Relaxed point defects in Ag2HgGeTe2S2 (P1)

Each is one defect in a periodic cell, named by the atoms that it adds and removes. Nearby atoms may have rearranged, and its site needn't be the most stable one. Unless it was free, the lattice is the bulk crystal's, which may come from another functional.

One Ag vacancy (Ag15Ge8Hg8S16Te16), relaxed in r2SCAN:
63
Lattice="4.9225 -11.2185 -0.0112 -7.2701 -3.309 -10.7953 12.0079 -14.7426 -11.0697" pbc="T T T"
S 5.858 -19.244 -19.9
S 8.351 -25.007 -19.817
Ge 6.257 -24.536 -19.156
Hg 9.995 -26.113 -17.964
Hg 7.221 -20.305 -18.027
Te 6.311 -22.837 -17.164
Te 3.774 -17.258 -17.167
Ag 3.764 -21.856 -16.482
Ag 1.25 -16.249 -16.459
Te 9.746 -24.454 -15.689
Te 7.319 -18.804 -15.635
Ag 4.753 -18.26 -14.714
Ag 2.293 -12.596 -14.645
S 13.16 -26.134 -14.477
S 10.704 -20.56 -14.421
S 1.09 -14.799 -14.31
S -1.372 -9.222 -14.256
Ge 8.59 -20.115 -13.754
Ge 6.136 -14.461 -13.785
Ge -0.998 -14.331 -13.601
Ge -3.474 -8.756 -13.585
S 4.997 -16.293 -13.109
S 2.521 -10.693 -13.025
Hg 12.15 -21.587 -12.464
Hg 9.715 -15.937 -12.535
Hg 2.56 -15.692 -12.291
Hg -0.106 -10.351 -12.259
Te 8.666 -18.416 -11.759
Te 6.116 -12.829 -11.741
Te -3.417 -7.045 -11.613
Te -0.827 -12.885 -11.438
Ag 6.124 -17.403 -11.098
Ag 3.519 -11.96 -10.994
Ag -3.377 -11.758 -10.91
Ag -5.956 -6.029 -10.894
Te 12.216 -19.929 -10.223
Te 9.694 -14.343 -10.234
Te 0.07 -8.587 -10.083
Te 2.216 -14.238 -9.966
Ag 9.658 -19.366 -9.285
Ag 7.149 -13.741 -9.269
Ag -2.501 -8.052 -9.128
S 5.907 -15.924 -8.944
S 3.493 -10.313 -8.911
Ge 11.046 -15.625 -8.389
Ge 3.787 -15.479 -8.273
Ge 1.386 -9.876 -8.22
S 9.882 -17.432 -7.682
S 0.357 -11.793 -7.748
S 7.415 -11.81 -7.674
S -2.225 -6.102 -7.525
Hg 7.343 -16.942 -7.009
Hg 4.875 -11.345 -6.953
Te 3.903 -13.859 -6.207
Te 1.438 -8.222 -6.195
Ag 1.343 -12.814 -5.617
Ag -1.128 -7.261 -5.528
Te 7.406 -15.389 -4.677
Te 4.954 -9.735 -4.661
Ag 2.389 -9.207 -3.705
Ag -0.083 -3.649 -3.719
S 0.208 -1.661 -2.172
S 2.69 -7.288 -2.084
